Relaxed surfaces of TiVMnFe (F-43m)

Miller indices refer to the conventional cell with roughly a = 5.8 Å. A slab's termination, or an adsorbate's site, needn't be the most stable one. Unless it was free, the lattice is the bulk crystal's, which may come from another functional.

A (110) slab (5 Fe, 5 Mn, 5 Ti and 5 V atoms, net moment 7.5 μB), relaxed in r2SCAN:
20
Lattice="4.2236 0 0 0 5.973 0 0 0 23.1472" pbc="T T F"
Ti 0 5.939 7.181
Mn 2.112 1.516 7.35
V 0 3.004 7.36
Fe 2.112 4.461 7.492
V 2.112 0.002 9.434
Fe 0 1.469 9.417
Mn 0 4.504 9.444
Ti 2.112 2.987 9.487
Ti 0 0.011 11.574
Mn 2.112 1.49 11.574
V 0 2.987 11.574
Fe 2.112 4.491 11.574
V 2.112 0.002 13.713
Fe 0 1.469 13.73
Ti 2.112 2.987 13.66
Mn 0 4.504 13.703
Fe 2.112 4.461 15.655
Mn 2.112 1.516 15.797
V 0 3.004 15.787
Ti 0 5.939 15.966

A (111) slab (3 Fe, 3 Mn, 3 Ti and 3 V atoms, net moment 4.3 μB), relaxed in r2SCAN with the first 4 atoms held:
12
Lattice="4.2236 0 0 -2.1118 3.6577 0 0 0 24.1835" pbc="T T F"
Ti 0 2.438 10.799
Fe 2.112 1.219 11.661
V 0 0 12.523
Mn 0 2.438 13.385
Ti 0 0 7.501
Fe 0 2.438 8.41
V 2.112 1.219 9.042
Mn 0 0 9.91
Ti 2.112 1.219 14.21
Fe 0 0 15.266
V 0 2.438 15.854
Mn 2.112 1.219 16.896

A (331) slab (8 Fe, 8 Mn, 8 Ti and 8 V atoms, net moment 12.3 μB), relaxed in r2SCAN with the first 12 atoms held:
32
Lattice="4.2236 0 0 2.1118 9.2051 0 0 0 25.3199" pbc="T T F"
V 4.224 3.876 10.776
Mn 2.112 2.422 11.118
Ti 4.224 0.969 11.461
Fe 4.224 8.721 11.804
V 2.112 7.267 12.146
Mn 4.224 5.814 12.489
Ti 2.112 4.36 12.831
Fe 4.224 2.907 13.174
V 2.112 1.453 13.516
Mn 0 0 13.859
Ti 4.224 7.752 14.202
Fe 2.112 6.298 14.544
Ti 4.224 0.106 7.498
Fe 4.224 7.729 7.881
V 2.112 6.344 8.054
Mn 4.224 4.828 8.371
Ti 2.112 3.24 8.595
Fe 4.224 1.941 9.204
V 2.112 0.483 9.405
Mn 2.112 8.273 9.726
Ti 4.224 6.797 10.104
Fe 2.112 5.291 10.386
V 4.224 4.865 14.926
Mn 2.112 3.412 15.261
Ti 4.224 1.917 15.563
Fe 2.112 0.442 16.054
V 2.112 8.2 16.186
Mn 4.224 6.845 16.686
Fe 4.224 3.858 17.144
Ti 2.112 5.375 17.101
V 2.112 2.497 17.56
Mn 4.224 0.834 17.983

A (100) slab (4 Fe, 4 Mn, 4 Ti and 4 V atoms, net moment 6.5 μB), relaxed in r2SCAN with the first 8 atoms held:
16
Lattice="4.2236 0 0 0 4.2236 0 0 0 25.1528" pbc="T T F"
Mn 2.112 0 10.337
Fe 0 2.112 10.337
Ti 0 0 11.83
V 2.112 2.112 11.83
Fe 2.112 0 13.323
Mn 0 2.112 13.323
V 0 0 14.816
Ti 2.112 2.112 14.816
Mn 0 2.112 7.118
Fe 2.112 0 7.462
V 0 0 8.802
Ti 2.112 2.112 8.808
Mn 2.112 0 16.339
Fe 0 2.112 16.328
V 2.112 2.112 17.643
Ti 0 0 17.886

A (211) slab (9 Fe, 9 Mn, 9 Ti and 9 V atoms, net moment 13.2 μB), relaxed in r2SCAN with the first 12 atoms held:
36
Lattice="4.2236 0 0 0 10.3456 0 0 0 24.4539" pbc="T T F"
Mn 0 0.862 11.008
Ti 0 3.449 11.008
Fe 0 6.035 11.008
V 0 8.621 11.008
Ti 2.112 0 12.227
Fe 2.112 2.586 12.227
V 2.112 5.173 12.227
Mn 2.112 7.759 12.227
V 0 1.724 13.446
Mn 0 4.311 13.446
Ti 0 6.897 13.446
Fe 0 9.483 13.446
Mn 2.112 1.026 7.332
Ti 2.112 3.582 7.322
V 2.112 8.642 7.394
Fe 2.112 6.127 7.584
Ti 0 0.003 8.513
Mn 0 7.735 8.53
Fe 0 2.592 8.585
V 0 5.173 8.559
Mn 2.112 4.279 9.738
Fe 2.112 9.504 9.747
V 2.112 1.729 9.785
Ti 2.112 6.89 9.811
Mn 2.112 0.87 14.693
Ti 2.112 3.467 14.666
Fe 2.112 6.055 14.726
V 2.112 8.613 14.667
Fe 0 2.625 15.9
V 0 5.179 15.92
Mn 0 7.746 15.881
Ti 0 10.331 15.953
Fe 2.112 9.319 16.892
V 2.112 1.61 17.012
Ti 2.112 6.86 17.143
Mn 2.112 4.154 17.181
